Relaxed structures: P4/nmm TaMoN(001) on Pm-3m KMgF3(100)

8 cells of TaMoN(001) on 5 of KMgF3(100), with [1-10] along [012]; the film is strained by +1.7% and +1.7% in the plane and −0.8% along its normal. The learned potential PET-MAD placed the film on the substrate, for up to three pairs of terminations. DFT then relaxed up to 6 Å on each side of the interface, with the rest of the substrate held and the rest of the film rigid, and the same atoms of each slab alone.

The interface (75 F, 25 K, 25 Mg, 32 Mo, 32 N and 32 Ta atoms), relaxed in r2SCAN+rVV10:
221
Lattice="3.95 7.9 0 -7.9 3.95 0 0 0 48" pbc="T T F"
F -1.979 1.975 7.078
F -5.929 5.925 7.078
F -1.979 5.925 7.078
F 1.971 5.925 7.078
F -1.979 9.875 7.078
K -3.951 3.949 7.153
K -0.001 3.949 7.153
K -3.951 7.899 7.153
K -0.001 7.899 7.153
K 3.949 7.899 7.153
Mg -1.978 1.975 9.057
F -0.002 1.975 9.073
F -5.926 3.95 9.074
F -1.976 3.95 9.074
F 1.974 3.95 9.074
Mg -5.928 5.925 9.057
F -3.952 5.925 9.073
Mg -1.978 5.925 9.057
F -0.002 5.925 9.073
Mg 1.972 5.925 9.057
F -1.976 7.9 9.074
F 1.974 7.9 9.074
F -3.952 9.875 9.073
Mg -1.978 9.875 9.057
F -0.002 9.875 9.073
F -1.977 1.975 11.05
K -3.953 3.946 11.062
K -0.003 3.946 11.062
F -5.927 5.925 11.05
F -1.977 5.925 11.05
F 1.973 5.925 11.05
K -3.953 7.896 11.062
K -0.003 7.896 11.062
K 3.947 7.896 11.062
F -1.977 9.875 11.05
F -3.95 1.975 13.036
Mg -1.975 1.975 13.036
F 0 1.975 13.036
F -5.925 3.95 13.036
F -1.975 3.95 13.036
F 1.975 3.95 13.036
Mg -5.925 5.925 13.036
F -3.95 5.925 13.036
Mg -1.975 5.925 13.036
F 0 5.925 13.036
Mg 1.975 5.925 13.036
F -1.975 7.9 13.036
F 1.975 7.9 13.036
F -3.95 9.875 13.036
Mg -1.975 9.875 13.036
K 0 0 15.011
F -1.975 1.975 15.011
K -3.95 3.95 15.011
K 0 3.95 15.011
F -5.925 5.925 15.011
F -1.975 5.925 15.011
F 1.975 5.925 15.011
K -3.95 7.9 15.011
K 0 7.9 15.011
F -1.975 9.875 15.011
F -3.95 1.975 16.986
Mg -1.975 1.975 16.986
F 0 1.975 16.986
F -5.925 3.95 16.986
F -1.975 3.95 16.986
F 1.975 3.95 16.986
Mg -5.925 5.925 16.986
F -3.95 5.925 16.986
Mg -1.975 5.925 16.986
F 0 5.925 16.986
Mg 1.975 5.925 16.986
F -1.975 7.9 16.986
F 1.975 7.9 16.986
F -3.95 9.875 16.986
Mg -1.975 9.875 16.986
K 0 0 18.961
F -1.975 1.975 18.961
K -3.95 3.95 18.961
K 0 3.95 18.961
F -5.925 5.925 18.961
F -1.975 5.925 18.961
F 1.975 5.925 18.961
K -3.95 7.9 18.961
K 0 7.9 18.961
F -1.975 9.875 18.961
F -1.971 3.94 20.9
F 1.97 3.959 20.9
Mg -5.93 5.946 20.935
F -3.95 5.925 20.936
Mg -1.97 5.903 20.935
F -3.938 9.877 20.921
Mg -1.975 9.875 20.937
F -0.013 9.873 20.921
Mg -1.998 1.986 20.971
F -0.019 1.973 20.988
F -5.931 3.967 20.966
F 0.018 5.927 20.988
Mg 1.997 5.913 20.971
F -1.97 7.883 20.967
F 1.975 7.9 21.001
K -0.019 0.015 22.91
K -4.006 3.983 22.95
F -1.991 5.751 22.905
F -5.907 6.098 22.905
K -3.894 7.866 22.947
K 0.02 7.884 22.911
F -1.977 9.877 22.914
F -2.152 2.077 22.995
K 0 3.95 22.969
F 2.149 5.821 22.997
F -0.063 1.902 24.717
F -5.983 3.991 24.693
F 0.062 6.002 24.724
F -1.919 7.86 24.687
Mg -1.891 5.886 24.833
Mg -6.01 5.965 24.833
F 1.98 7.898 24.787
F -3.949 5.926 24.865
Mg -1.978 9.875 24.862
Mg -2.03 1.918 25.009
Mg 2.028 5.978 25.012
F -4.049 2.178 25.245
F -3.856 9.663 25.248
F -1.779 3.879 25.296
F 1.768 4.018 25.298
N -2.411 1.493 27.309
N 2.396 6.391 27.307
N 0.52 2.418 27.405
N -6.411 3.428 27.403
N -0.536 5.466 27.406
N -1.504 8.405 27.403
N -3.459 4.465 27.453
N -4.458 7.368 27.453
Ta -0.476 0.498 27.748
Ta -4.399 2.449 27.719
Ta -1.5 3.537 27.714
Ta 1.486 4.348 27.713
Ta 0.459 7.386 27.748
Ta -3.514 9.385 27.718
Ta -5.387 5.36 27.837
Ta -2.532 6.472 27.837
Mo -2.465 1.479 29.508
Mo 2.449 6.405 29.508
Mo 0.483 2.46 29.559
Mo -6.43 3.428 29.559
Mo -3.454 4.421 29.594
Mo -0.499 5.424 29.56
Mo -4.462 7.412 29.593
Mo -1.486 8.405 29.559
Mo -0.51 0.478 31.021
Mo -4.447 2.456 31.032
Mo -1.485 3.436 31.031
Mo 1.468 4.447 31.031
Mo -5.448 5.422 31.041
Mo -2.468 6.412 31.041
Mo 0.494 7.405 31.021
Mo -3.469 9.377 31.032
Ta -2.477 1.473 32.853
Ta 0.486 2.46 32.853
Ta -6.427 3.448 32.853
Ta -3.464 4.435 32.853
Ta -0.502 5.423 32.853
Ta 2.461 6.41 32.853
Ta -4.452 7.398 32.853
Ta -1.489 8.385 32.853
N -0.502 0.485 33.187
N -4.452 2.46 33.187
N -1.49 3.447 33.187
N 1.473 4.435 33.187
N -5.44 5.423 33.187
N -2.477 6.41 33.187
N 0.485 7.397 33.187
N -3.465 9.373 33.187
N -2.478 1.473 35.088
N 0.485 2.46 35.088
N -6.428 3.447 35.088
N -3.465 4.435 35.088
N -0.503 5.423 35.088
N 2.46 6.41 35.088
N -4.453 7.397 35.088
N -1.49 8.385 35.088
Ta -0.503 0.485 35.423
Ta -4.453 2.46 35.423
Ta -1.49 3.447 35.423
Ta 1.472 4.435 35.423
Ta -5.44 5.422 35.423
Ta -2.478 6.41 35.423
Ta 0.485 7.397 35.423
Ta -3.465 9.372 35.423
Mo -2.485 1.467 37.249
Mo 0.478 2.454 37.249
Mo -6.435 3.442 37.249
Mo -3.472 4.429 37.249
Mo -0.51 5.417 37.249
Mo 2.453 6.404 37.249
Mo -4.46 7.392 37.249
Mo -1.497 8.379 37.249
Mo -0.507 0.48 38.715
Mo -4.458 2.455 38.715
Mo -1.495 3.442 38.715
Mo 1.468 4.43 38.715
Mo -5.445 5.417 38.715
Mo -2.482 6.405 38.715
Mo 0.48 7.392 38.715
Mo -3.47 9.367 38.715
Ta -2.479 1.468 40.522
Ta 0.484 2.455 40.522
Ta -6.429 3.443 40.522
Ta -3.466 4.43 40.522
Ta -0.504 5.418 40.522
Ta 2.458 6.405 40.522
Ta -4.454 7.393 40.522
Ta -1.491 8.38 40.522
N -0.506 0.479 40.886
N -4.455 2.454 40.886
N -1.493 3.441 40.886
N 1.469 4.429 40.886
N -5.443 5.416 40.886
N -2.48 6.404 40.886
N 0.482 7.391 40.886
N -3.468 9.366 40.886

The strained slab of P4/nmm TaMoN(001) alone (32 Mo, 32 N and 32 Ta atoms), relaxed in r2SCAN+rVV10:
96
Lattice="3.95 7.9 0 -7.9 3.95 0 0 0 26.88" pbc="T T F"
N -2.477 1.474 6.686
N 0.486 2.462 6.686
N -6.427 3.449 6.686
N -3.464 4.436 6.686
N -0.502 5.424 6.686
N 2.461 6.412 6.686
N -4.452 7.399 6.686
N -1.489 8.386 6.686
Ta -0.501 0.487 7.071
Ta -4.45 2.463 7.071
Ta -1.488 3.45 7.071
Ta 1.475 4.438 7.071
Ta -5.439 5.425 7.071
Ta -2.476 6.412 7.071
Ta 0.486 7.4 7.071
Ta -3.463 9.375 7.071
Mo -2.477 1.474 8.86
Mo 0.486 2.462 8.86
Mo -6.427 3.45 8.86
Mo -3.465 4.437 8.86
Mo -0.502 5.425 8.86
Mo 2.461 6.412 8.86
Mo -4.452 7.399 8.86
Mo -1.489 8.387 8.86
Mo -0.502 0.488 10.335
Mo -4.452 2.463 10.335
Mo -1.489 3.45 10.335
Mo 1.473 4.438 10.335
Mo -5.439 5.425 10.335
Mo -2.477 6.413 10.335
Mo 0.486 7.4 10.335
Mo -3.464 9.375 10.335
Ta -2.478 1.475 12.156
Ta 0.485 2.462 12.156
Ta -6.428 3.45 12.156
Ta -3.465 4.437 12.156
Ta -0.503 5.425 12.156
Ta 2.46 6.412 12.156
Ta -4.453 7.4 12.156
Ta -1.49 8.387 12.156
N -0.503 0.487 12.489
N -4.453 2.462 12.489
N -1.491 3.449 12.489
N 1.472 4.437 12.489
N -5.441 5.424 12.489
N -2.478 6.412 12.489
N 0.484 7.399 12.489
N -3.466 9.374 12.489
N -2.479 1.474 14.39
N 0.484 2.462 14.39
N -6.429 3.449 14.39
N -3.466 4.437 14.39
N -0.504 5.424 14.39
N 2.459 6.412 14.39
N -4.454 7.399 14.39
N -1.491 8.387 14.39
Ta -0.504 0.487 14.726
Ta -4.454 2.462 14.726
Ta -1.491 3.449 14.726
Ta 1.471 4.437 14.726
Ta -5.441 5.424 14.726
Ta -2.479 6.412 14.726
Ta 0.484 7.399 14.726
Ta -3.466 9.374 14.726
Mo -2.486 1.468 16.552
Mo 0.477 2.456 16.552
Mo -6.436 3.443 16.552
Mo -3.473 4.431 16.552
Mo -0.511 5.418 16.552
Mo 2.452 6.406 16.552
Mo -4.461 7.394 16.552
Mo -1.498 8.381 16.552
Mo -0.508 0.482 18.018
Mo -4.458 2.457 18.018
Mo -1.496 3.444 18.018
Mo 1.467 4.432 18.018
Mo -5.446 5.419 18.018
Mo -2.483 6.407 18.018
Mo 0.479 7.394 18.018
Mo -3.471 9.369 18.018
Ta -2.48 1.47 19.825
Ta 0.483 2.457 19.825
Ta -6.43 3.445 19.825
Ta -3.467 4.432 19.825
Ta -0.505 5.42 19.825
Ta 2.458 6.407 19.825
Ta -4.455 7.394 19.825
Ta -1.492 8.382 19.825
N -0.506 0.481 20.188
N -4.456 2.456 20.188
N -1.494 3.443 20.188
N 1.469 4.431 20.188
N -5.444 5.418 20.188
N -2.481 6.406 20.188
N 0.481 7.393 20.188
N -3.469 9.368 20.188

The interface (75 F, 25 K, 25 Mg, 32 Mo, 32 N and 32 Ta atoms), relaxed in r2SCAN+rVV10:
221
Lattice="3.95 7.9 0 -7.9 3.95 0 0 0 48" pbc="T T F"
F -3.953 1.976 6.878
F -0.003 1.976 6.878
F -5.934 3.95 6.878
F -1.984 3.95 6.878
F 1.966 3.949 6.878
F -3.953 5.926 6.878
F -0.003 5.926 6.878
F -1.984 7.899 6.878
F 1.966 7.899 6.878
F -3.953 9.876 6.878
Mg -1.979 1.976 6.988
Mg -5.929 5.926 6.988
Mg -1.979 5.926 6.988
Mg 1.971 5.926 6.988
Mg -1.979 9.876 6.988
F -1.976 1.975 8.927
K -3.953 3.949 8.872
K -0.003 3.949 8.872
F -5.926 5.925 8.927
F -1.976 5.925 8.927
F 1.974 5.925 8.927
K -3.953 7.899 8.872
K -0.003 7.899 8.872
K 3.947 7.899 8.872
F -1.976 9.875 8.927
Mg -1.974 1.976 10.908
F -0.002 1.974 10.899
F -5.929 3.951 10.9
F -1.979 3.95 10.9
F 1.971 3.95 10.9
Mg -5.924 5.926 10.908
F -3.952 5.925 10.899
Mg -1.974 5.926 10.908
F -0.002 5.924 10.899
Mg 1.976 5.926 10.908
F -1.979 7.901 10.9
F 1.971 7.901 10.9
F -3.952 9.874 10.899
Mg -1.974 9.876 10.908
F -0.002 9.874 10.899
K 0 0 12.888
F -1.975 1.975 12.888
K -3.95 3.95 12.888
K 0 3.95 12.888
F -5.925 5.925 12.888
F -1.975 5.925 12.888
F 1.975 5.925 12.888
K -3.95 7.9 12.888
K 0 7.9 12.888
F -1.975 9.875 12.888
F -3.95 1.975 14.863
Mg -1.975 1.975 14.863
F 0 1.975 14.863
F -5.925 3.95 14.863
F -1.975 3.95 14.863
F 1.975 3.95 14.863
Mg -5.925 5.925 14.863
F -3.95 5.925 14.863
Mg -1.975 5.925 14.863
F 0 5.925 14.863
Mg 1.975 5.925 14.863
F -1.975 7.9 14.863
F 1.975 7.9 14.863
F -3.95 9.875 14.863
Mg -1.975 9.875 14.863
K 0 0 16.838
F -1.975 1.975 16.838
K -3.95 3.95 16.838
K 0 3.95 16.838
F -5.925 5.925 16.838
F -1.975 5.925 16.838
F 1.975 5.925 16.838
K -3.95 7.9 16.838
K 0 7.9 16.838
F -1.975 9.875 16.838
F -3.95 1.975 18.813
Mg -1.975 1.975 18.813
F 0 1.975 18.813
F -5.925 3.95 18.813
F -1.975 3.95 18.813
F 1.975 3.95 18.813
Mg -5.925 5.925 18.813
F -3.95 5.925 18.813
Mg -1.975 5.925 18.813
F 0 5.925 18.813
Mg 1.975 5.925 18.813
F -1.975 7.9 18.813
F 1.975 7.9 18.813
F -3.95 9.875 18.813
Mg -1.975 9.875 18.813
K -0.001 0.001 20.797
F -1.975 1.979 20.8
K -3.949 3.95 20.797
K 0.003 3.954 20.796
F -5.915 5.929 20.807
F -1.972 5.919 20.808
F 1.976 5.927 20.807
K -3.949 7.899 20.799
K -0.003 7.897 20.794
F -1.988 9.871 20.806
Mg -1.981 1.978 22.799
F 0.002 1.98 22.776
F -5.929 3.946 22.794
F -1.973 3.947 22.779
Mg -5.913 5.931 22.804
F -3.93 5.912 22.798
Mg -1.962 5.91 22.827
F 0.005 5.923 22.774
Mg 1.971 5.942 22.825
F -5.912 7.92 22.789
F -1.985 7.88 22.779
F 1.975 7.908 22.763
F -3.965 9.884 22.796
Mg -1.99 9.865 22.808
F -0.012 9.877 22.763
K -0.041 0.041 24.683
K -3.935 3.904 24.684
K 0.037 3.967 24.683
F -5.888 5.976 24.748
K -3.937 7.892 24.695
K -0.025 7.897 24.673
F -2.015 1.971 24.77
F -1.877 5.865 24.849
F 1.922 6.023 24.846
F -2.015 9.79 24.77
N 0.611 4.56 27.537
N -0.355 7.561 27.527
N -2.352 3.606 27.556
N -6.301 5.556 27.616
N -3.351 6.575 27.557
N 2.622 8.517 27.559
N -4.296 9.51 27.555
N -1.331 10.532 27.593
Ta -1.382 5.589 27.879
Ta 1.631 6.528 27.881
Ta -2.324 8.566 27.934
Ta 0.652 9.531 27.936
Ta -0.376 2.595 27.96
Ta -4.325 4.596 27.991
Ta -5.316 7.526 27.959
Ta -3.311 11.488 27.991
Mo -2.334 3.602 29.731
Mo 0.617 4.591 29.714
Mo -3.318 6.566 29.731
Mo -0.358 7.541 29.705
Mo 2.593 8.525 29.733
Mo -4.317 9.517 29.731
Mo -6.293 5.575 29.77
Mo -1.343 10.502 29.755
Mo -0.366 2.612 31.208
Mo -4.307 4.585 31.214
Mo -1.346 5.574 31.199
Mo 1.607 6.558 31.199
Mo -5.301 7.552 31.208
Mo -2.335 8.528 31.205
Mo 0.626 9.517 31.205
Mo -3.329 11.492 31.214
Ta -2.338 3.595 33.028
Ta 0.624 4.583 33.028
Ta -6.288 5.571 33.028
Ta -3.326 6.558 33.028
Ta -0.363 7.545 33.028
Ta 2.599 8.533 33.028
Ta -4.313 9.521 33.028
Ta -1.351 10.508 33.028
N -0.364 2.608 33.361
N -4.314 4.583 33.361
N -1.351 5.57 33.361
N 1.611 6.558 33.361
N -5.301 7.545 33.361
N -2.339 8.533 33.361
N 0.624 9.52 33.361
N -3.326 11.495 33.361
N -2.339 3.595 35.263
N 0.623 4.583 35.263
N -6.289 5.57 35.263
N -3.327 6.558 35.263
N -0.364 7.545 35.263
N 2.598 8.533 35.263
N -4.314 9.52 35.263
N -1.352 10.508 35.263
Ta -0.364 2.607 35.598
Ta -4.314 4.582 35.598
Ta -1.352 5.57 35.598
Ta 1.611 6.557 35.598
Ta -5.302 7.545 35.598
Ta -2.339 8.533 35.598
Ta 0.623 9.52 35.598
Ta -3.327 11.495 35.598
Mo -2.346 3.589 37.424
Mo 0.617 4.577 37.424
Mo -6.296 5.564 37.424
Mo -3.334 6.552 37.424
Mo -0.371 7.539 37.424
Mo 2.591 8.527 37.424
Mo -4.321 9.514 37.424
Mo -1.359 10.502 37.424
Mo -0.369 2.603 38.89
Mo -4.319 4.578 38.89
Mo -1.356 5.565 38.89
Mo 1.606 6.553 38.89
Mo -5.306 7.54 38.89
Mo -2.344 8.528 38.89
Mo 0.619 9.515 38.89
Mo -3.331 11.49 38.89
Ta -2.34 3.59 40.697
Ta 0.622 4.578 40.697
Ta -6.29 5.565 40.697
Ta -3.328 6.553 40.697
Ta -0.365 7.54 40.697
Ta 2.597 8.528 40.697
Ta -4.315 9.515 40.697
Ta -1.353 10.503 40.697
N -0.367 2.601 41.06
N -4.317 4.576 41.06
N -1.355 5.564 41.06
N 1.608 6.551 41.06
N -5.304 7.539 41.06
N -2.342 8.526 41.06
N 0.621 9.514 41.06
N -3.329 11.489 41.06
